Relaxed structures from a DFT study of the reaction Si-O + HCl → Si-Cl + H-O of one molecule with one Si-O bond in organosilicate glass (SiCOH) with CH2 as a quarter of its bridges (modelled as Si32C16O48H32)

They can include metastable forms, forms that only their symmetry keeps from distorting, and reference structures, such as a clean host or a free molecule. Many lattices were held, and may come from another functional. Learned potentials proposed many of the starting structures, and made any amorphous part.

A cell of the film with the gas or its products, at a minimum along the reaction's path (16 C, 1 Cl, 33 H, 48 O and 32 Si atoms), relaxed in r2SCAN+rVV10:
130
Lattice="11.8382 0.1619 0.2626 0.1612 11.999 0.07 0.2624 0.0721 12.0268" pbc="T T T"
C 9.393 9.116 0.325
O 8.14 4.029 0.516
Cl 2.668 6.464 0.622
H 9.791 10.019 0.81
H 1.377 0.98 0.93
O 4.83 1.419 0.88
O 8.368 6.577 0.977
O 2.307 9.869 1.075
H 7.371 11.415 1.075
H 4.166 3.867 1.45
Si 8.495 8.078 1.614
Si 5.819 9.605 1.584
Si 8.108 5.141 1.699
H 7.351 2.415 1.773
C 6.634 11.249 1.871
O 6.981 8.544 1.989
Si 5.631 0.848 2.195
H 1.143 4.831 2.155
O 6.669 5.062 2.429
C 4.149 4.03 2.533
H 10.372 4.827 2.492
O 4.511 9.412 2.523
H 1.858 7.544 2.604
Si 2.906 9.682 2.562
C 6.755 2.216 2.67
H 4.019 5.118 2.659
H 7.234 11.041 2.775
H 0.304 3.434 2.855
O 2.37 1.715 2.96
C 1.071 4.194 3.044
C 9.405 4.944 3.001
H 10.501 8.342 2.986
Si 5.885 3.802 3.177
C 9.471 8.029 3.21
Si 2.673 3.294 3.334
C 1.959 8.342 3.344
O 2.602 11.071 3.337
O 4.64 0.555 3.475
H 7.452 1.913 3.458
H 0.946 8.741 3.5
H 9.251 4.028 3.588
Si 3.042 0.47 3.785
H 9.061 8.794 3.884
Si 9.657 6.414 4.134
Si 0.642 5.175 4.534
O 11.214 6.341 4.636
O 3.036 3.326 4.937
O 1.926 6.073 4.949
Si 2.44 7.605 4.939
C 6.094 4.056 5.024
H 7.078 4.55 5.091
H 6.851 0.697 5.159
O 4.045 7.571 5.228
H 5.36 4.812 5.347
O 8.703 6.357 5.473
C 2.645 0.632 5.564
H 8.228 1.705 5.63
H 1.559 0.488 5.652
O 0.323 4.137 5.754
H 8.954 10.636 5.902
C 7.267 1.299 5.979
O 6.502 7.593 6.15
O 1.763 8.486 6.114
Si 3.127 2.284 6.185
H 3.275 11.822 6.194
Si 6.153 2.739 6.337
Si 4.968 7.948 6.491
O 4.647 2.25 6.744
Si 7.893 6.986 6.725
O 4.787 9.511 6.857
C 9.123 10.941 6.947
H 10.007 11.6 6.913
Si 0.953 4.005 7.231
O 2.121 2.89 7.317
O 11.168 9.002 7.305
O 8.71 8.175 7.439
Si 0.901 8.915 7.389
Si 7.745 12.105 7.428
O 6.813 3.375 7.692
O 1.576 5.44 7.686
O 6.323 11.381 7.727
O 4.493 7.116 7.796
Si 9.681 9.41 7.824
O 1.272 10.451 7.766
O 7.573 5.882 7.865
Si 5.048 10.506 8.113
O 3.713 11.378 8.362
O 11.598 3.802 8.524
O 1.258 7.889 8.605
Si 6.892 4.642 8.66
O 8.033 0.832 8.753
Si 2.186 11.163 8.916
Si 1.528 6.346 9.025
O 5.375 5.03 9.122
O 1.484 0.653 9.227
Si 4.582 6.425 9.242
O 9.79 9.588 9.446
H 3.914 2.304 9.514
O 5.327 9.701 9.473
O 3.027 6.216 9.727
O 7.737 4.272 9.978
Si 11.63 4.077 10.132
Si 7.652 0.684 10.314
H 11.158 6.454 10.258
H 2.758 9.207 10.29
C 12.069 5.86 10.435
O 5.33 7.307 10.369
O 7.566 8.748 10.449
C 2.114 10.086 10.393
O 6.057 0.7 10.54
Si 1.807 1.604 10.546
O 0.896 2.95 10.533
H 1.085 9.719 10.503
C 3.587 2.16 10.553
Si 5.961 8.777 10.622
O 10.191 3.703 10.721
Si 8.843 9.709 10.769
O 8.389 11.269 10.942
H 3.637 3.145 11.037
O 8.308 1.919 11.128
Si 8.643 3.506 11.072
H 0.508 5.851 11.223
H 2.977 6.359 11.344
Si 4.709 0.98 11.408
O 4.125 11.551 11.678
Si 2.594 11.01 11.89
H 0.325 0.312 12.01
C 1.4 0.538 12.016
H 10.537 8.574 12.106
O 5.62 9.317 12.09

A cell of the film with the gas or its products, at a minimum along the reaction's path (16 C, 1 Cl, 33 H, 48 O and 32 Si atoms), relaxed in r2SCAN+rVV10:
130
Lattice="11.8382 0.1619 0.2626 0.1612 11.999 0.07 0.2624 0.0721 12.0268" pbc="T T T"
O 7.915 4.064 0.368
H 9.917 9.94 0.63
O 4.787 1.327 0.825
H 1.384 0.799 0.939
O 8.249 6.604 0.859
O 2.49 9.683 0.995
H 7.755 11.94 1.079
H 4.006 3.796 1.393
Si 6.181 9.992 1.375
Si 8.525 8.086 1.502
Si 7.922 5.176 1.563
H 7.241 2.595 1.729
C 7.022 11.568 1.8
O 7.071 8.732 1.857
Si 5.672 0.934 2.15
H 1.006 4.822 2.179
O 4.823 10.115 2.201
O 6.479 5.184 2.31
H 10.179 4.819 2.366
Si 3.277 9.7 2.414
C 3.975 4.054 2.46
H 3.768 5.136 2.5
H 3.311 7.339 2.493
C 6.647 2.4 2.627
H 7.586 11.349 2.721
H 0.174 3.397 2.82
O 2.329 1.655 2.902
C 9.203 4.905 2.868
C 0.945 4.148 3.041
Si 5.725 3.934 3.116
Cl 0.758 7.818 3.073
H 10.374 8.336 3.133
C 9.345 7.963 3.175
O 2.645 10.967 3.224
Si 2.56 3.236 3.303
C 3.501 8.087 3.273
O 4.657 0.572 3.397
H 7.353 2.124 3.416
H 9.047 3.963 3.41
H 4.562 8.022 3.54
Si 3.056 0.39 3.673
H 8.791 8.662 3.818
Si 9.432 6.328 4.061
Si 0.404 5.059 4.533
Si 2.404 7.688 4.698
O 10.89 6.06 4.766
O 2.907 3.268 4.911
H 6.923 0.909 5.041
C 5.911 4.157 4.968
H 6.872 4.691 5.048
O 1.694 6.082 5.062
H 5.156 4.874 5.328
O 8.413 6.304 5.344
C 2.635 0.511 5.448
H 1.554 0.332 5.517
H 8.235 1.91 5.679
O 1.641 8.739 5.689
O 0.303 4.027 5.785
O 3.671 7.232 5.75
H 8.933 10.711 5.763
C 7.265 1.456 5.932
H 2.047 5.804 5.953
Si 3.065 2.154 6.105
O 6.325 7.629 6.068
H 3.279 11.701 6.067
Si 6.047 2.825 6.275
O 4.587 2.182 6.631
Si 7.732 7.03 6.621
Si 4.827 7.899 6.626
O 4.599 9.497 6.798
C 9.076 10.988 6.82
H 9.956 11.654 6.821
Si 0.9 8.929 7.107
O 11.143 9.011 7.127
Si 7.516 0.148 7.227
O 8.655 8.214 7.214
O 2.046 2.662 7.278
Si 0.948 3.837 7.252
O 6.225 11.423 7.464
O 1.726 5.247 7.61
Si 9.654 9.421 7.645
O 6.534 3.529 7.662
O 1.274 10.407 7.673
O 7.473 5.973 7.822
Si 5.002 10.533 7.988
O 4.769 7.246 8.085
O 1.361 7.763 8.174
O 3.676 11.385 8.348
O 11.605 3.738 8.575
O 7.935 0.828 8.652
Si 6.85 4.734 8.662
Si 1.625 6.313 8.877
Si 2.146 11.095 8.87
O 1.401 0.557 9.24
O 9.823 9.562 9.27
O 5.45 9.746 9.312
H 3.835 2.155 9.433
O 5.489 5.174 9.453
Si 4.619 6.537 9.502
O 3.029 6.274 9.717
O 7.904 4.223 9.761
C 0.294 5.714 10.033
H 11.197 6.408 10.058
Si 7.668 0.655 10.232
Si 11.668 4.064 10.181
H 2.735 9.089 10.173
O 7.645 8.666 10.251
C 2.086 9.961 10.316
H 1.058 9.588 10.42
O 6.084 0.673 10.526
C 3.551 2.073 10.493
Si 6.068 8.909 10.531
Si 1.772 1.497 10.558
O 0.878 2.87 10.582
O 5.224 7.522 10.646
Si 8.898 9.66 10.611
O 10.233 3.788 10.847
O 8.445 11.228 10.792
H 3.62 3.085 10.912
O 8.372 1.902 11.009
Si 8.654 3.508 10.989
H 0.561 6 11.059
Si 4.694 0.908 11.338
O 4.088 11.485 11.514
Si 2.608 10.86 11.828
H 10.57 8.465 11.935
O 6.019 9.765 11.875
H 0.32 0.157 12.025
C 1.396 0.382 12.015
C 9.725 9.122 12.198

A cell of the film after the reaction (16 C, 1 Cl, 33 H, 48 O and 32 Si atoms), relaxed in r2SCAN+rVV10:
130
Lattice="11.8382 0.1619 0.2626 0.1612 11.999 0.07 0.2624 0.0721 12.0268" pbc="T T T"
C 9.384 9.15 0.259
O 8.235 4.056 0.4
H 9.754 10.073 0.724
O 4.946 1.399 0.767
H 1.227 0.765 0.889
O 8.429 6.607 0.881
O 2.274 9.634 1.015
H 7.439 11.354 1.094
H 4.284 3.643 1.313
Si 8.498 8.102 1.544
Si 8.187 5.163 1.586
Si 5.813 9.602 1.556
H 7.529 2.44 1.671
O 6.977 8.527 1.936
C 6.666 11.232 1.866
Si 5.749 0.892 2.103
H 1.058 4.919 2.072
H 4.238 5.135 2.24
C 4.273 4.045 2.334
O 6.76 5.09 2.329
H 10.452 4.892 2.417
C 6.902 2.246 2.544
O 4.508 9.431 2.505
Si 2.916 9.809 2.499
Cl 2.695 6.905 2.643
O 2.835 11.426 2.673
O 2.442 1.928 2.76
H 0.413 3.439 2.826
H 7.224 11.011 2.793
C 9.47 4.972 2.903
H 10.513 8.337 2.906
Si 5.982 3.811 3.048
C 1.101 4.286 2.959
C 9.477 8.051 3.14
Si 2.767 3.473 3.193
O 4.755 0.796 3.415
H 7.563 1.941 3.362
H 0.902 8.944 3.423
Si 3.133 0.657 3.501
H 9.323 4.042 3.469
H 9.089 8.828 3.813
C 1.853 9.236 3.887
Si 9.637 6.438 4.059
Si 0.579 5.173 4.455
O 11.194 6.371 4.602
H 1.645 10.065 4.573
O 3.073 3.441 4.817
Si 2.477 7.756 4.78
C 6.15 4.046 4.901
H 7.139 4.526 4.991
H 6.956 0.712 5.066
O 1.819 6.129 5.132
H 5.426 4.818 5.209
O 4.061 7.589 5.15
H 1.535 0.569 5.33
C 2.627 0.672 5.271
O 8.679 6.35 5.388
H 8.297 1.736 5.598
O 0.318 4.114 5.668
H 9.023 10.677 5.842
C 7.33 1.313 5.907
H 3.23 11.846 5.909
Si 3.15 2.293 5.98
H 1.809 6.034 6.138
O 6.474 7.548 6.116
Si 6.171 2.731 6.217
O 1.882 8.193 6.3
Si 4.943 7.934 6.449
O 4.658 2.198 6.546
Si 7.88 6.968 6.661
O 4.806 9.501 6.803
C 9.16 10.947 6.902
H 10.048 11.603 6.914
Si 0.944 3.909 7.148
O 2.15 2.843 7.156
O 11.18 8.961 7.222
O 8.707 8.167 7.345
Si 0.9 8.785 7.401
Si 7.766 12.11 7.358
O 6.735 3.385 7.605
O 1.514 5.396 7.601
O 6.335 11.389 7.613
Si 9.695 9.387 7.747
O 1.304 10.328 7.725
O 7.594 5.854 7.802
O 4.443 7.115 7.754
Si 5.071 10.513 8.039
O 3.72 11.373 8.264
O 11.632 3.648 8.44
Si 6.85 4.641 8.587
O 8.003 0.842 8.699
O 1.067 7.779 8.685
Si 2.22 11.068 8.853
Si 1.481 6.25 9.034
O 5.356 5.061 9.071
O 1.449 0.528 9.175
Si 4.512 6.429 9.215
O 9.777 9.55 9.373
O 5.369 9.741 9.418
H 3.813 2.228 9.516
O 2.977 6.149 9.67
O 7.679 4.236 9.906
Si 11.589 3.898 10.057
Si 7.568 0.642 10.242
H 2.884 9.109 10.199
H 11.137 6.275 10.297
O 5.246 7.344 10.329
C 2.214 9.967 10.317
O 5.964 0.588 10.411
C 12.044 5.662 10.408
O 7.556 8.695 10.396
H 1.199 9.557 10.404
Si 1.739 1.433 10.53
O 0.8 2.759 10.516
O 10.114 3.503 10.517
C 3.501 2.042 10.553
Si 5.948 8.782 10.573
Si 8.822 9.681 10.691
O 8.34 11.235 10.85
Si 8.584 3.446 10.976
O 8.144 1.888 11.108
H 3.517 3.014 11.063
H 0.529 5.597 11.191
Si 4.678 0.889 11.37
O 4.098 11.482 11.76
Si 2.589 10.846 11.872
C 1.315 0.327 11.961
O 5.642 9.331 12.047
H 10.543 8.623 12.059
H 12.25 12.223 12.225

A cell of the film after the gas was taken out (16 C, 32 H, 48 O and 32 Si atoms), relaxed in r2SCAN+rVV10:
128
Lattice="11.8382 0.1619 0.2626 0.1612 11.999 0.07 0.2624 0.0721 12.0268" pbc="T T T"
C 9.398 9.127 0.303
O 8.069 4.058 0.507
H 9.816 10.023 0.784
H 1.335 0.941 0.906
O 4.769 1.425 0.853
O 8.329 6.603 0.976
O 2.334 9.825 1.023
H 7.404 11.517 1.086
H 4.082 3.856 1.416
Si 8.499 8.104 1.605
Si 5.863 9.687 1.581
Si 8.033 5.171 1.692
H 7.259 2.474 1.767
C 6.662 11.33 1.872
O 7.002 8.608 1.995
Si 5.577 0.884 2.175
H 1.072 4.851 2.166
O 6.578 5.113 2.399
C 4.049 4.056 2.494
H 10.276 4.805 2.51
H 2.442 7.362 2.512
O 4.551 9.5 2.514
Si 2.934 9.666 2.516
H 3.882 5.142 2.597
C 6.66 2.278 2.664
H 0.218 3.451 2.836
H 7.25 11.145 2.788
O 2.299 1.696 2.929
C 1 4.192 3.041
C 9.31 4.955 3.014
H 10.507 8.328 2.993
H 1.061 8.286 3.087
Si 5.789 3.86 3.159
C 9.467 8.039 3.203
C 2.148 8.171 3.198
Si 2.595 3.275 3.311
O 2.533 11.03 3.297
O 4.569 0.538 3.428
H 7.356 1.981 3.454
H 9.129 4.048 3.607
Si 2.973 0.439 3.742
H 9.068 8.818 3.868
Si 9.602 6.426 4.139
Si 0.584 5.163 4.548
O 11.157 6.326 4.64
O 2.97 3.294 4.908
Si 2.427 7.575 4.902
C 5.99 4.106 5.009
O 1.869 6.059 4.959
H 6.96 4.626 5.081
H 6.831 0.759 5.151
H 5.239 4.838 5.346
O 4.002 7.53 5.305
C 2.596 0.59 5.526
O 8.651 6.391 5.478
H 1.514 0.434 5.634
H 8.194 1.782 5.63
O 0.273 4.131 5.771
H 8.958 10.706 5.889
C 7.236 1.365 5.975
O 1.654 8.531 5.953
H 3.245 11.78 6.141
Si 3.069 2.244 6.152
O 6.461 7.623 6.173
Si 6.083 2.782 6.323
Si 4.93 7.954 6.549
O 4.591 2.232 6.703
Si 7.854 7.021 6.741
O 4.726 9.525 6.869
C 9.103 10.996 6.941
H 9.985 11.66 6.937
Si 0.92 3.978 7.242
Si 7.55 0.152 7.342
O 2.054 2.825 7.287
Si 0.877 8.912 7.307
O 11.132 9.034 7.279
O 8.675 8.218 7.436
O 6.694 3.441 7.686
O 1.599 5.376 7.711
O 1.285 10.435 7.706
O 6.286 11.416 7.673
Si 9.654 9.452 7.808
O 7.541 5.916 7.881
O 4.502 7.151 7.88
Si 5.026 10.537 8.103
O 3.692 11.408 8.368
O 11.56 3.792 8.537
O 1.265 7.857 8.485
O 7.989 0.864 8.748
Si 6.844 4.684 8.679
Si 2.156 11.155 8.883
Si 1.536 6.339 9.019
O 1.422 0.632 9.206
O 5.366 5.093 9.228
Si 4.53 6.469 9.342
O 9.778 9.625 9.431
H 3.859 2.242 9.455
O 5.352 9.747 9.462
O 2.984 6.253 9.779
O 7.742 4.264 9.947
Si 11.603 4.086 10.143
H 11.125 6.455 10.22
H 2.726 9.184 10.234
Si 7.624 0.7 10.311
C 2.083 10.063 10.349
C 12.042 5.877 10.414
O 7.567 8.748 10.438
O 6.03 0.713 10.533
Si 1.761 1.584 10.523
C 3.541 2.141 10.503
O 0.862 2.939 10.536
O 5.273 7.378 10.456
H 1.053 9.698 10.455
Si 5.963 8.828 10.628
O 10.174 3.719 10.765
Si 8.833 9.725 10.755
H 3.598 3.146 10.941
O 8.362 11.281 10.931
O 8.282 1.93 11.136
Si 8.616 3.519 11.075
H 0.475 5.892 11.2
Si 4.667 0.983 11.376
O 4.09 11.55 11.631
Si 2.571 10.984 11.848
H 0.289 0.273 11.981
C 1.363 0.502 11.989
H 10.528 8.573 12.066
O 5.669 9.42 12.086

A cell of the film with the gas or its products, at a minimum along the reaction's path (16 C, 1 Cl, 33 H, 48 O and 32 Si atoms), relaxed in r2SCAN+rVV10:
130
Lattice="11.8382 0.1619 0.2626 0.1612 11.999 0.07 0.2624 0.0721 12.0268" pbc="T T T"
C 9.405 9.147 0.303
O 8.182 4.031 0.506
H 9.786 10.063 0.774
H 1.422 1.046 0.884
O 4.87 1.425 0.902
O 8.417 6.586 0.958
O 2.318 9.918 1.047
H 7.475 11.491 1.138
H 4.17 3.858 1.39
Si 5.874 9.683 1.539
Si 8.511 8.093 1.588
Si 8.118 5.154 1.675
H 7.33 2.453 1.763
O 6.984 8.558 1.907
C 6.713 11.296 1.903
H 1.16 4.869 2.111
Si 5.664 0.871 2.221
O 6.657 5.107 2.365
C 4.133 4.066 2.466
H 10.347 4.792 2.528
H 2.393 7.419 2.513
O 4.56 9.499 2.466
Si 2.948 9.712 2.521
H 3.981 5.156 2.56
C 6.753 2.273 2.677
H 0.305 3.467 2.772
H 7.275 11.062 2.824
O 2.389 1.72 2.927
C 1.076 4.215 2.988
C 9.373 4.946 3.014
Si 5.868 3.862 3.14
H 1.056 8.375 3.135
H 10.427 8.448 3.092
C 9.41 8.054 3.232
C 2.143 8.232 3.212
Si 2.674 3.305 3.287
O 2.604 11.062 3.347
O 4.649 0.55 3.474
H 7.469 2.014 3.46
H 9.181 4.046 3.612
Si 3.047 0.475 3.773
H 8.899 8.765 3.896
Si 9.643 6.426 4.13
Si 0.632 5.189 4.486
O 11.22 6.371 4.564
O 3.039 3.352 4.885
O 1.907 6.081 4.923
Si 2.457 7.599 4.899
C 6.057 4.135 4.985
H 6.941 0.829 5.112
H 7.028 4.653 5.055
H 5.305 4.873 5.304
O 4.041 7.51 5.26
C 2.641 0.665 5.546
O 8.748 6.343 5.509
H 1.556 0.521 5.637
H 8.271 1.865 5.654
O 0.298 4.154 5.7
H 9.049 10.763 5.867
C 7.312 1.42 5.96
O 1.715 8.532 5.997
Si 3.123 2.323 6.149
O 6.501 7.494 6.141
H 3.275 11.865 6.189
Si 6.144 2.824 6.31
Si 4.983 7.894 6.505
O 4.646 2.296 6.699
Si 7.917 6.988 6.74
O 4.855 9.473 6.791
C 9.177 11.039 6.927
H 10.071 11.685 6.948
Si 0.928 4.041 7.184
Si 7.605 0.184 7.306
O 2.11 2.941 7.264
Si 0.936 8.954 7.339
O 11.183 9.072 7.318
O 8.695 8.254 7.372
O 1.538 5.473 7.646
O 6.361 11.398 7.55
O 6.764 3.489 7.665
O 1.348 10.481 7.727
O 4.506 7.139 7.85
Si 9.678 9.469 7.772
O 7.644 5.939 7.943
Si 5.142 10.489 8.019
O 3.804 11.325 8.294
O 11.565 3.826 8.465
O 1.298 7.914 8.539
O 7.95 0.879 8.739
Si 6.899 4.701 8.695
Si 2.286 11.191 8.872
Si 1.527 6.365 9.003
O 1.76 0.734 9.162
O 5.413 5.115 9.215
Si 4.527 6.46 9.315
O 9.74 9.633 9.417
O 5.512 9.727 9.381
H 3.973 2.549 9.641
H 10.592 11.204 9.631
O 2.983 6.204 9.735
Cl 10.775 0.428 9.83
O 7.75 4.243 9.979
Si 11.612 4.088 10.075
H 11.104 6.462 10.171
Si 7.603 0.687 10.3
H 2.777 9.242 10.285
O 0.911 2.976 10.44
C 12.019 5.885 10.376
O 5.212 7.398 10.445
H 1.105 9.773 10.432
C 2.14 10.131 10.359
O 6.01 0.759 10.505
Si 1.877 1.672 10.515
O 7.592 8.623 10.48
C 3.617 2.3 10.649
Si 5.984 8.805 10.605
O 10.199 3.644 10.691
Si 8.79 9.685 10.764
O 8.233 11.213 10.895
Si 8.652 3.473 11.069
O 8.267 1.896 11.156
H 3.62 3.23 11.23
H 0.43 5.887 11.169
Si 4.71 1.048 11.424
O 4.108 11.625 11.653
Si 2.585 11.068 11.86
H 0.334 0.422 11.986
C 1.413 0.606 11.977
O 5.677 9.472 12.03
H 10.557 8.624 12.068

A cell of the film with the gas or its products, at a minimum along the reaction's path (16 C, 1 Cl, 33 H, 48 O and 32 Si atoms), relaxed in r2SCAN+rVV10:
130
Lattice="11.8382 0.1619 0.2626 0.1612 11.999 0.07 0.2624 0.0721 12.0268" pbc="T T T"
C 1.175 0.406 0.042
H 0.101 0.175 0.06
C 9.45 9.072 0.297
O 8.136 4.012 0.532
H 9.893 9.957 0.776
O 4.829 1.38 0.875
H 1.433 0.912 0.981
O 8.372 6.559 0.993
O 2.426 9.773 1.036
H 7.473 11.486 1.128
H 4.16 3.832 1.467
Si 8.561 8.061 1.617
Si 5.936 9.654 1.619
Si 8.1 5.127 1.718
H 7.317 2.439 1.8
C 6.729 11.297 1.911
O 7.075 8.575 2.036
Si 5.634 0.848 2.204
H 1.127 4.844 2.219
C 4.122 4.034 2.545
H 10.363 4.803 2.508
O 6.659 5.064 2.451
Si 3.006 9.642 2.539
H 3.968 5.122 2.644
H 2.503 7.34 2.568
O 4.623 9.471 2.551
C 6.721 2.237 2.697
H 7.312 11.116 2.831
H 0.28 3.45 2.911
H 10.611 8.21 2.939
O 2.358 1.689 2.954
C 9.398 4.922 3.021
C 1.066 4.191 3.1
H 1.129 8.28 3.141
Si 5.862 3.817 3.212
C 9.564 7.988 3.193
C 2.217 8.161 3.244
O 2.587 11.018 3.286
Si 2.658 3.263 3.354
O 4.62 0.512 3.453
H 7.42 1.929 3.481
H 9.244 4.005 3.606
Si 3.021 0.419 3.759
H 9.238 8.808 3.848
Si 9.658 6.389 4.158
Si 0.653 5.167 4.605
O 11.198 6.294 4.71
O 3.027 3.266 4.951
O 1.93 6.074 5.018
Si 2.502 7.586 4.954
C 6.072 4.045 5.067
H 7.052 4.545 5.137
H 6.905 0.708 5.159
H 5.335 4.789 5.413
O 4.082 7.537 5.352
C 2.624 0.554 5.538
O 8.654 6.358 5.458
H 1.538 0.421 5.633
H 8.273 1.703 5.693
O 0.374 4.142 5.84
C 7.301 1.294 6.001
O 1.725 8.546 5.998
H 8.258 10.176 6.063
Si 3.127 2.191 6.174
H 3.254 11.733 6.154
O 6.555 7.695 6.264
H 9.658 11.199 6.302
Si 6.144 2.696 6.362
Si 5 7.974 6.603
O 4.651 2.133 6.698
Si 7.902 6.94 6.773
C 8.846 10.694 6.84
Cl 10.881 1.3 6.926
O 4.751 9.538 6.923
O 2.163 2.808 7.337
Si 1.055 3.978 7.288
Si 0.901 8.926 7.325
O 11.163 9.07 7.255
Si 7.72 12.063 7.431
O 8.84 7.968 7.579
O 1.297 10.442 7.747
H 11.037 2.259 7.795
O 6.691 3.312 7.776
O 1.711 5.37 7.783
O 7.496 5.787 7.827
Si 9.664 9.345 7.819
O 6.245 11.47 7.773
O 4.567 7.147 7.918
Si 5.015 10.545 8.172
O 3.679 11.408 8.433
O 1.255 7.853 8.503
O 11.689 3.761 8.588
Si 6.823 4.605 8.706
O 8.086 0.746 8.754
Si 2.142 11.161 8.936
Si 1.587 6.361 9.066
O 5.348 5.045 9.244
O 1.421 0.64 9.278
Si 4.579 6.461 9.377
O 9.822 9.627 9.425
H 3.878 2.228 9.494
O 5.336 9.72 9.514
O 3.029 6.32 9.836
O 7.729 4.255 9.992
Si 11.668 4.083 10.202
H 2.69 9.166 10.25
Si 7.693 0.661 10.317
H 11.176 6.441 10.266
O 7.607 8.761 10.413
C 2.074 10.06 10.395
O 6.096 0.704 10.548
C 3.583 2.121 10.547
C 12.1 5.875 10.456
O 5.367 7.336 10.486
H 1.038 9.723 10.531
Si 1.798 1.569 10.601
O 0.882 2.921 10.641
O 10.194 3.746 10.722
Si 6.01 8.809 10.653
Si 8.887 9.709 10.759
H 3.656 3.122 10.993
O 8.425 11.26 10.989
O 8.36 1.908 11.108
Si 8.65 3.505 11.08
H 0.532 5.891 11.242
Si 4.728 0.953 11.392
O 4.149 11.516 11.629
Si 2.632 10.956 11.882
H 10.564 8.501 12.047
O 5.746 9.385 12.124

A cell of the film after the reaction (16 C, 1 Cl, 33 H, 48 O and 32 Si atoms), relaxed in r2SCAN+rVV10:
130
Lattice="11.8382 0.1619 0.2626 0.1612 11.999 0.07 0.2624 0.0721 12.0268" pbc="T T T"
O 8.002 4.067 0.405
C 9.463 9.193 0.388
H 1.397 0.932 0.876
O 4.827 1.453 0.851
O 8.37 6.608 0.906
H 9.866 10.073 0.908
O 2.48 9.92 1.043
H 7.417 11.493 1.047
H 4.078 3.83 1.362
Si 8.051 5.168 1.594
Si 8.511 8.098 1.575
Si 5.862 9.681 1.582
H 7.312 2.46 1.708
C 6.691 11.316 1.848
O 7 8.584 1.931
H 1.106 4.806 2.139
Si 5.634 0.885 2.159
H 10.326 4.784 2.304
O 6.615 5.13 2.34
C 4.078 4.039 2.438
H 3.907 5.126 2.539
H 2.456 7.393 2.475
C 6.725 2.284 2.616
O 4.61 9.504 2.597
Si 2.995 9.694 2.551
H 0.268 3.4 2.815
H 7.292 11.125 2.754
C 9.378 4.891 2.851
O 2.352 1.675 2.958
C 1.039 4.151 3.018
H 1.076 8.331 3.034
Si 5.828 3.863 3.079
H 10.432 8.369 3.084
C 9.413 7.978 3.213
C 2.159 8.196 3.167
Si 2.646 3.262 3.301
O 4.638 0.549 3.423
H 7.43 2.021 3.41
H 9.23 3.958 3.41
O 2.592 11.024 3.386
Si 3.051 0.441 3.782
H 8.912 8.664 3.91
Si 9.624 6.316 4.03
Si 0.609 5.135 4.509
O 11.164 6.27 4.577
O 3.033 3.318 4.897
C 6.016 4.12 4.915
O 1.877 6.058 4.904
Si 2.412 7.581 4.868
H 6.982 4.646 4.968
H 6.895 0.799 5.099
H 5.262 4.85 5.25
O 8.631 6.14 5.337
O 3.977 7.552 5.297
C 2.732 0.618 5.573
H 8.25 1.841 5.561
H 1.665 0.411 5.73
O 0.312 4.132 5.758
H 9.188 10.906 5.813
C 7.302 1.411 5.917
O 1.608 8.509 5.921
O 6.451 7.452 6.018
Si 3.151 2.296 6.165
H 3.44 11.843 6.184
Si 6.155 2.844 6.254
Si 7.894 6.944 6.525
Si 4.979 7.914 6.495
O 4.672 2.34 6.731
O 4.923 9.489 6.837
O 8.769 8.263 6.866
C 9.241 11.08 6.901
H 10.135 11.702 7.061
Si 0.966 4.006 7.228
Si 7.644 0.211 7.285
O 2.105 2.859 7.281
Si 0.977 8.919 7.338
O 11.208 9.055 7.42
O 6.856 3.585 7.527
Si 9.661 9.418 7.557
O 6.418 11.414 7.596
O 1.659 5.405 7.68
O 1.456 10.424 7.686
O 7.704 6.063 7.885
O 4.573 7.161 7.858
Si 5.203 10.499 8.08
O 3.863 11.343 8.358
O 11.598 3.857 8.527
O 1.398 7.863 8.495
Si 6.994 4.758 8.597
O 8.05 0.925 8.691
Si 2.324 11.127 8.88
Si 1.651 6.335 9.012
O 1.619 0.62 9.173
O 5.524 5.136 9.175
H 8.546 8.365 9.239
O 9.222 9.077 9.184
Si 4.642 6.482 9.32
O 5.633 9.734 9.428
H 3.884 2.498 9.54
O 7.893 4.256 9.822
O 3.105 6.212 9.754
Si 11.671 4.113 10.139
Si 7.635 0.77 10.243
C 0.339 5.722 10.168
H 3.008 9.21 10.246
Cl 10.79 11.034 10.178
H 11.268 6.487 10.283
C 2.289 10.031 10.344
O 6.053 0.998 10.431
O 5.36 7.4 10.439
Si 1.827 1.586 10.503
O 0.868 2.893 10.492
H 1.292 9.596 10.452
C 3.551 2.277 10.563
Si 6.046 8.844 10.711
O 10.249 3.821 10.812
O 7.653 8.739 10.801
Si 8.957 9.876 10.822
O 8.076 11.259 10.849
Si 8.692 3.526 11.013
O 8.419 1.925 11.069
H 3.517 3.234 11.098
H 0.646 5.87 11.211
Si 4.72 1.11 11.347
O 4.201 11.641 11.533
Si 2.712 11.018 11.819
H 0.388 0.214 11.931
C 1.449 0.492 11.955
H 10.626 8.691 12.138
O 5.542 9.426 12.12
